Relaxed structures: amorphous B57C21N16Si6 at 3.055 g/cm³

A learned potential made each cell by melting and quenching, and DFT then relaxed it at 0 K.

A cell of the glass, at a fixed density (B56C21N16Si6), relaxed in r2SCAN+rVV10:
99
Lattice="8.7917 0 0 0 8.7917 0 0 0 8.7917" pbc="T T T"
C 3.224 6.426 0.09
C 5.759 6.65 0.069
B 1.666 6.82 0.057
B 7.023 5.638 0.175
B 8.698 1.808 0.495
N 6.983 1.974 0.631
B 6.449 7.983 0.612
B 3.062 2.216 0.705
B 4.136 0.868 0.83
B 0.611 5.636 0.756
B 4.55 6.292 0.895
B 2.516 0.575 1.016
C 0.55 4.115 0.97
N 8.033 6.155 1.225
B 7.92 7.618 1.169
B 2.293 6.219 1.548
B 1.5 8.095 1.486
B 3.375 4.735 1.938
B 1.837 1.83 1.982
N 0.378 1.865 2.007
B 5.876 4.317 2.017
B 1.76 4.596 1.97
N 0.117 8.222 1.988
B 6.576 1.931 2.063
B 2.863 3.155 2.063
C 4.721 5.39 2.145
B 4.294 1.968 2.24
B 4.404 0.017 2.391
C 5.523 2.875 2.586
Si 8.604 3.45 2.587
B 7.886 5.798 2.595
Si 6.304 8.319 2.574
C 2.25 7.365 2.655
B 8.686 0.682 2.8
N 7.146 4.629 2.791
N 7.196 0.98 2.999
C 3.493 7.882 3.232
B 0.782 7.577 3.285
B 2.801 2.149 3.484
N 8.754 6.298 3.643
B 4.431 5.578 3.666
Si 1.245 5.108 3.838
B 3.714 0.745 3.906
N 6.745 7.491 3.98
C 0.676 0.146 4.097
C 5.539 3.24 4.083
N 7.978 2.903 4.2
B 6.885 4.083 4.197
C 4.059 6.956 4.296
B 1.971 0.924 4.395
B 7.203 1.604 4.453
C 4.508 4.271 4.596
B 7.659 6.534 4.731
B 0.42 3.505 4.769
B 1.868 2.636 4.864
B 3.341 3.403 4.935
C 5.769 2.063 4.978
Si 5.45 7.95 4.984
C 4.783 0.909 5.108
C 6.824 5.221 5.279
N 1.971 5.716 5.314
B 8.59 8.717 5.306
B 5.295 5.133 5.635
B 3.244 6.573 5.59
N 8.565 7.339 5.864
B 2.591 0.314 6.034
C 7.663 0.934 5.982
C 1.659 1.593 6.064
N 0.257 4.108 6.13
B 6.706 2.188 6.205
B 1.168 6.807 6.221
N 2.433 7.669 6.323
B 2.75 2.776 6.462
B 7.633 4.675 6.502
B 1.425 4.933 6.48
N 6.127 7.643 6.546
B 4.013 1.017 6.56
N 4.411 5.881 6.634
B 0.282 1.33 6.828
B 6.769 0.113 7.066
N 7.184 3.229 7.125
B 7.663 7.2 7.071
B 8.722 3.075 7.251
C 2.432 4.28 7.403
B 5.333 6.798 7.395
C 7.89 5.712 7.659
B 3.957 2.397 7.806
B 3.767 4.971 7.77
B 0.641 5.965 7.79
B 4.767 0.791 8.037
Si 3.26 8.183 7.953
B 2.101 3.074 8.228
C 4.688 3.701 8.162
C 0.234 0.595 8.302
B 7.779 8.438 8.339
B 6.357 0.713 8.687
C 0.578 3.09 8.686
Si 6.382 3.562 8.682
B 1.491 8.566 8.674

A cell of the glass, at a fixed density (B58C21N16Si6), relaxed in r2SCAN+rVV10:
101
Lattice="8.8421 0 0 0 8.8421 0 0 0 8.8421" pbc="T T T"
B 1.277 4.279 0.072
B 8.812 2.942 0.171
B 4.471 2.161 0.295
B 5.752 4.215 0.479
B 3.864 5.774 0.514
B 8.673 8.117 0.58
C 0.065 6.534 0.664
N 3.742 0.854 0.762
N 7.077 8.584 0.798
B 5.532 6.303 0.877
C 2.96 7.122 0.903
Si 1.931 1.212 0.986
C 6.802 5.278 1.016
C 4.786 3.334 1.336
B 2.219 3.797 1.294
C 3.687 4.371 1.324
B 0.99 5.312 1.423
Si 6.971 1.389 1.528
C 7.994 2.865 1.466
B 4.344 7.178 1.716
B 5.978 7.809 1.66
N 0.942 8.643 1.669
B 8.052 5.9 1.882
B 1.826 7.437 1.885
B 7.051 4.015 1.993
B 4.482 0.336 2.092
C 1.827 2.577 2.134
B 0.337 2.997 2.422
B 3.439 5.207 2.639
N 5.603 1.3 2.652
B 5.168 2.91 2.844
B 8.802 8.574 2.843
B 0.294 4.735 2.906
B 1.806 5.422 2.991
N 4.118 6.487 3.046
C 7.888 7.181 2.963
N 7.893 0.831 3.092
N 3.515 0.184 3.227
C 6.464 7.673 3.196
N 1.712 6.902 3.337
C 6.384 3.857 3.409
B 6.531 0.361 3.601
B 2.433 2.569 3.59
B 8.288 5.866 3.719
C 3.972 3.027 3.93
B 5.442 6.65 3.854
B 8.365 1.89 3.98
B 0.089 3.456 4.031
B 2.803 4.206 3.966
B 0.395 7.349 3.958
B 3.392 1.298 4.091
Si 3.151 7.611 4.132
B 6.041 5.17 4.317
C 7.282 3.066 4.413
B 1.174 2.219 4.691
N 7.57 5.493 4.904
B 0.778 8.501 5.054
N 6.462 0.664 5.207
B 6.266 2.182 5.186
N 4.634 7.335 5.199
B 0.182 1.145 5.351
B 3.914 4.003 5.405
B 7.973 4.133 5.356
N 3.906 1.137 5.517
B 4.66 2.466 5.475
C 2.404 4.568 5.47
N 2.169 8.384 5.487
B 1.099 3.74 5.56
C 5.085 4.977 5.603
Si 5.078 8.791 5.914
B 7.73 0.505 5.989
B 4.327 6.213 6.143
Si 8.23 6.65 6.064
B 2.695 0.694 6.242
B 2.309 5.742 6.406
B 0.838 2.229 6.492
C 8.784 3.743 6.582
B 6.084 5.004 6.804
C 0.984 6.415 6.934
B 4.537 3.249 7.037
N 7.697 0.057 7.321
C 6.956 6.203 7.282
B 2.313 1.833 7.448
B 8.179 2.633 7.49
B 3.469 6.302 7.593
B 1.312 7.768 7.613
N 5.167 8.59 7.654
C 5.76 3.937 7.777
B 6.585 2.655 7.867
Si 5.423 6.85 7.924
C 3.426 2.822 7.973
B 8.717 4.248 8.008
C 0.179 8.835 8.009
B 0.707 1.52 8.147
B 6.524 0.286 8.291
B 0.617 5.715 8.297
C 2.798 7.629 8.273
B 3.807 8.787 8.411
B 2.954 4.224 8.579
B 7.719 5.608 8.556
N 6.005 1.674 8.746

A cell of the glass, at a fixed density (B56C21N16Si6), relaxed in r2SCAN+rVV10:
99
Lattice="8.7917 0 0 0 8.7917 0 0 0 8.7917" pbc="T T T"
B 1.664 0.067 0.117
C 6.924 1.954 0.099
C 1.918 6.162 0.152
N 8.105 6.481 0.253
B 7.922 4.907 0.377
B 6.347 0.544 0.479
Si 4.399 3.916 0.512
C 4.714 0.449 0.735
C 6.31 4.528 0.749
N 5.405 6.824 0.7
B 0.634 1.585 0.794
B 2.612 7.404 1.009
B 4.323 7.793 1.015
B 1.747 4.97 1.095
N 2.76 3.872 1.291
Si 6.535 2.923 1.479
B 5.703 5.658 1.549
B 0.137 4.245 1.584
N 7.302 0.091 1.674
B 2.15 2.494 1.67
Si 7.914 7.276 1.816
B 1.652 0.113 1.867
N 4.877 2.757 1.932
B 4.464 1.333 2.008
C 0.562 2.685 1.956
B 8.753 0.518 2.165
B 1.803 6.721 2.464
B 3.558 6.862 2.491
B 3.134 4.281 2.741
B 1.096 5.211 2.682
B 4.506 5.352 2.725
N 7.096 6.079 2.651
C 0.658 7.894 2.659
B 2.677 1.319 2.88
B 8.07 3.426 2.904
B 8.189 5.091 2.947
B 7.113 0.747 3.036
C 6.984 2.341 3.25
B 4.576 3.51 3.202
C 4.179 0.685 3.338
B 8.615 1.845 3.356
C 4.161 8.018 3.445
B 5.939 6.043 3.505
C 1.956 4.305 3.788
B 2.983 2.958 3.861
C 2.928 7.272 4.002
B 1.435 7.722 3.98
N 6.777 8.487 3.994
B 5.517 7.715 4.135
B 5.358 4.742 4.289
B 5.953 2.957 4.361
B 0.789 3.526 4.479
B 1.962 1.488 4.577
B 8.287 4.569 4.568
B 4.773 1.163 4.726
C 0.553 2.041 4.708
C 1.976 5.148 5.043
B 4.149 2.622 5.14
B 3.201 6.18 5.218
B 5.799 6.304 5.187
N 0.64 7.464 5.2
B 0.643 5.866 5.33
Si 7.787 8.083 5.257
B 6.866 3.916 5.477
C 4.567 5.422 5.463
N 2.408 0.784 5.751
B 7.926 5.412 5.943
B 3.766 1.238 6.05
B 8.626 1.904 6.033
N 7.064 6.66 6.029
C 5.032 0.183 6.091
N 7.855 0.676 6.241
B 1.725 4.554 6.414
Si 1.771 8.174 6.425
B 4.728 4.476 6.653
C 3.074 7.032 6.673
B 3.771 2.967 6.79
B 4.492 7.628 6.763
B 6.29 0.761 6.859
C 6.247 3.834 6.887
N 2.386 3.488 7.044
C 0.426 5.422 6.977
C 0.048 2.66 7.418
B 6.005 2.335 7.64
B 8.422 4.189 7.613
B 8.222 0.299 7.711
B 1.583 2.531 7.65
B 2.96 6.04 7.85
Si 6.729 6.884 7.886
N 0.742 8.185 7.864
B 6.651 4.718 8.045
N 4.145 5.162 8.008
N 6.822 8.573 8.022
N 4.489 2.571 8.127
B 4.957 6.398 8.126
B 0.596 6.586 8.195
C 8.33 1.67 8.464
B 3.81 1.409 8.725
C 2.192 1.509 8.667

A cell of the glass, at a fixed density (B58C21N16Si6), relaxed in r2SCAN+rVV10:
101
Lattice="8.8421 0 0 0 8.8421 0 0 0 8.8421" pbc="T T T"
B 2.804 3.913 0.057
B 1.023 3.619 0.233
B 2.224 6.14 0.206
B 4.466 7.431 0.154
C 4.263 0.182 0.31
B 7.168 8.101 0.288
B 0.449 8.265 0.265
B 5.747 0.562 0.374
B 1.746 1.015 0.427
B 4.706 3.645 0.6
B 3.37 1.414 0.696
C 1.038 5.133 0.834
B 6.389 6.089 1.023
C 3.429 6.71 1
N 3.459 4.266 1.436
B 0.601 2.185 1.511
Si 7.352 3.055 1.472
N 5.665 3.043 1.563
B 0.723 0.435 1.696
B 3.882 8.096 1.655
B 8.175 8.096 1.66
B 6.7 0.198 1.821
B 0.278 5.312 2.069
B 3.459 5.664 2.069
N 3.73 1.726 2.242
B 8.032 1.277 2.357
N 8.022 4.361 2.535
C 6.235 6.167 2.494
B 5.098 2.259 2.6
Si 2.92 3.176 2.642
B 2.481 7.817 2.686
B 6.948 7.555 2.847
B 5.186 8.327 2.794
B 3.743 0.369 2.919
N 1.218 2.895 2.851
B 0.072 7.317 3.073
C 1.183 8.518 3.053
B 6.911 5.05 3.188
B 4.963 6.65 3.239
C 2.33 6.295 3.257
B 0.372 4.041 3.414
C 0.901 5.854 3.368
B 3.657 5.532 3.786
N 8.343 1.298 3.931
N 3.604 4.037 3.997
B 2.608 0.129 4.121
C 5.419 2.363 4.065
B 0.84 2.137 4.193
C 7.737 7.56 4.15
B 0.089 8.739 4.318
B 4.79 8.366 4.466
B 5.138 3.76 4.644
C 6.508 4.809 4.633
B 2.687 6.448 4.815
C 2.186 1.443 4.892
Si 6.742 1.525 4.856
C 0.076 3.806 4.908
B 0.444 5.442 4.89
B 7.619 6.197 4.911
B 4.349 6.612 5.032
C 3.282 7.905 5.173
Si 3.323 2.813 5.286
B 7.424 3.788 5.274
C 5.928 0.018 5.51
B 6.021 6.032 5.492
B 7.043 7.7 5.575
N 1.649 5.869 5.793
C 0.507 8.777 5.83
N 4.587 3.655 6.126
N 6.996 2.745 6.174
B 0.701 3.344 6.23
B 1.953 0.646 6.329
N 2.15 3.365 6.436
C 4.911 6.154 6.449
B 8.036 6.388 6.569
N 2.924 8.267 6.572
Si 1.301 7.361 6.71
B 8.25 8.001 6.721
B 5.466 0.274 6.939
B 1.885 4.742 6.881
B 0.219 1.042 7.024
B 8.254 2.526 6.979
B 4.365 4.924 7.203
Si 5.4 2.801 7.402
B 5.2 7.238 7.459
B 0.047 4.09 7.65
B 4.057 8.455 7.615
C 7.927 5.386 7.708
C 1.587 1.28 7.759
B 2.375 2.59 7.751
N 2.895 5.104 7.93
N 6.165 1.277 7.957
B 7.701 1.385 8.111
C 8.207 8.747 8.117
N 5.428 4.384 8.289
N 1.172 7.078 8.436
C 3.788 2.605 8.51
B 6.639 5.234 8.559
B 8.319 2.853 8.743
B 0.183 5.908 8.663
C 6.041 7.077 8.739

A cell of the glass, at a fixed density (B56C21N16Si6), relaxed in r2SCAN+rVV10:
99
Lattice="8.7917 0 0 0 8.7917 0 0 0 8.7917" pbc="T T T"
B 2.438 1.652 0.363
B 7.56 2.576 0.421
B 1.955 3.328 0.488
B 1.209 0.586 0.774
C 3.776 0.907 0.773
N 0.911 5.809 0.868
N 6.262 2.059 1.043
B 3.341 4.182 0.969
B 0.163 3.23 1.066
B 5.902 7.953 1.108
Si 0.167 7.313 1.233
B 4.944 4.726 1.271
B 6.634 5.026 1.265
B 3.668 6.119 1.277
B 8.306 5.211 1.455
B 6.681 0.682 1.598
B 1.378 2.115 1.589
B 5.56 6.342 1.719
B 7.165 6.7 1.83
B 2.04 5.351 1.851
C 1.399 8.371 1.942
B 5.66 2.908 2.088
C 4.294 3.55 2.137
C 4.13 0.673 2.177
C 5.336 0.043 2.404
B 0.608 0.857 2.504
C 8.739 4.134 2.475
C 7.878 0.51 2.623
C 3.104 6.484 2.723
B 6.923 4.483 2.922
B 2.434 7.811 2.899
C 1.267 4.629 3.046
C 6.19 6.713 3.149
B 1.868 1.951 3.254
N 6.503 2.989 3.295
B 7.702 7.72 3.252
B 7.983 3.109 3.42
B 3.352 1.122 3.5
B 3.652 3.52 3.576
C 2.071 3.526 3.662
B 5.744 8.075 3.733
B 6.92 0.502 3.764
C 6.53 5.567 4.003
B 3.76 6.03 4.019
B 0.888 5.771 4.091
C 8.77 6.982 4.155
N 2.588 8.582 4.201
B 1.424 0.739 4.369
N 4.256 2.108 4.505
N 3.99 4.645 4.494
B 5.809 2.536 4.652
B 1.355 2.821 4.784
C 8.608 2.91 4.774
N 6.717 1.266 5.037
B 5.411 5.041 4.994
B 7.668 6.108 4.998
N 5.066 8.113 5.074
B 4.582 6.749 5.319
B 8.14 1.592 5.37
C 0.42 0.495 5.484
N 1.347 5.425 5.536
B 7.71 3.91 5.587
B 0.196 7.725 5.609
C 6.128 3.773 5.676
Si 2.741 4.435 5.711
Si 3.006 7.793 5.778
Si 6.335 8.664 6.016
B 8.696 5.107 6.067
N 7.446 7.337 6.106
Si 3.644 1.842 6.182
N 2.223 2.84 6.16
B 1.481 6.666 6.452
B 4.864 5.924 6.673
B 0.31 1.19 6.925
C 3.101 0.298 7.046
B 5.843 3.434 7.129
N 3.638 5.082 7.118
B 1.5 2.539 7.477
N 4.548 2.703 7.478
B 8.351 4.111 7.455
N 8.435 5.603 7.467
B 7.456 6.725 7.49
N 6.323 0.672 7.598
B 2.68 6.217 7.627
B 7.635 1.6 7.661
B 1.719 0.83 7.828
N 5.889 6.146 7.79
C 7.159 3.257 7.917
C 0.919 3.822 8.239
B 4.219 4.104 8.163
B 0.992 5.507 8.185
B 0.015 0.321 8.367
B 5.971 4.716 8.46
C 8.066 7.746 8.501
B 3.477 8.528 8.523
Si 5.12 1.532 8.591
C 3.434 7.018 8.735
B 5.032 7.05 8.771
B 6.941 8.707 8.773

A cell of the glass, at a fixed density (B58C21N16Si6), relaxed in r2SCAN+rVV10:
101
Lattice="8.8421 0 0 0 8.8421 0 0 0 8.8421" pbc="T T T"
N 6.78 0.332 0.033
B 0.619 7.744 0.029
B 1.252 4.489 0.109
Si 3.093 8.824 0.119
N 2.611 1.85 0.261
B 5.884 3.826 0.35
C 4.97 2.49 0.406
C 5.714 8.242 0.593
N 0.339 1.319 0.943
C 6.216 6.862 0.973
B 7.754 0.534 1.146
B 0.088 5.589 1.122
Si 8.296 2.791 1.264
B 3.227 4.723 1.281
C 3.657 6.191 1.452
C 0.58 4.238 1.597
B 4.899 0.09 1.696
B 2.951 2.192 1.656
N 5.856 4.53 1.747
B 0.492 7.28 1.691
B 7.539 6.616 1.812
B 5.084 3.141 1.871
B 5.209 5.994 1.859
C 3.366 8.705 1.913
C 7.955 8.111 2.13
N 3.507 3.514 2.154
B 1.1 1.17 2.409
B 3.115 7.277 2.371
B 7.205 1.682 2.487
C 2.752 1.03 2.631
B 6.869 5.28 2.673
B 5.707 0.846 2.849
N 5.858 2.331 2.933
B 0.409 8.529 2.972
B 0.789 4.073 3.083
B 1.403 6.986 3.154
B 7.436 0.094 3.378
N 5.631 6.196 3.379
B 8.62 1.474 3.487
Si 3.315 3.966 3.824
B 1.067 2.649 3.89
B 7.739 4.665 4.016
B 0.527 5.467 3.98
B 3.159 1.316 4.093
B 2.2 5.511 4.148
B 2.712 7.189 4.113
B 5.991 2.943 4.221
B 5.949 5.082 4.246
B 5.449 0.125 4.3
B 1.297 8.203 4.334
B 5.584 7.276 4.441
N 2.477 2.536 4.545
N 4.951 3.952 4.497
C 8.769 2.156 4.843
B 4.062 7.934 4.828
B 7.669 3.197 4.88
B 8.417 7.765 5.017
C 4.142 0.693 5.093
B 6.938 8.505 5.053
B 8.445 6.104 5.151
C 7.039 5.332 5.432
B 2.788 6.07 5.632
B 1.156 5.398 5.685
C 0.742 8.66 5.694
B 6.494 6.818 5.759
B 6.477 2.799 5.95
B 4.785 6.926 6.042
B 8.776 1.179 6.096
Si 2.122 2.744 6.256
N 1.242 4.138 6.307
C 7.094 4.132 6.327
B 3.46 8.586 6.336
C 7.274 0.606 6.423
C 4.041 5.592 6.352
Si 4.921 4.051 6.463
B 0.361 7.068 6.516
B 4.619 1.306 6.643
B 1.856 8.214 6.732
C 6.172 1.608 6.817
C 1.834 6.538 6.757
N 3.788 2.653 6.894
C 5.968 7.262 7.136
N 0.839 2.054 7.296
B 0.526 3.706 7.511
N 4.142 0.186 7.584
B 7.194 8.352 7.574
B 7.74 4.148 7.724
C 8.422 7.192 7.868
B 4.023 5.451 7.976
N 5.352 4.735 8.121
B 2.387 5.979 8.12
B 4.864 7.824 8.176
N 1.548 8.661 8.215
Si 6.583 6.011 8.253
B 6.223 1.823 8.423
B 3.57 2.829 8.445
B 8.505 5.632 8.375
B 1.245 1.339 8.562
C 2.879 4.388 8.682
N 7.223 3.145 8.776
C 3.584 6.786 8.833
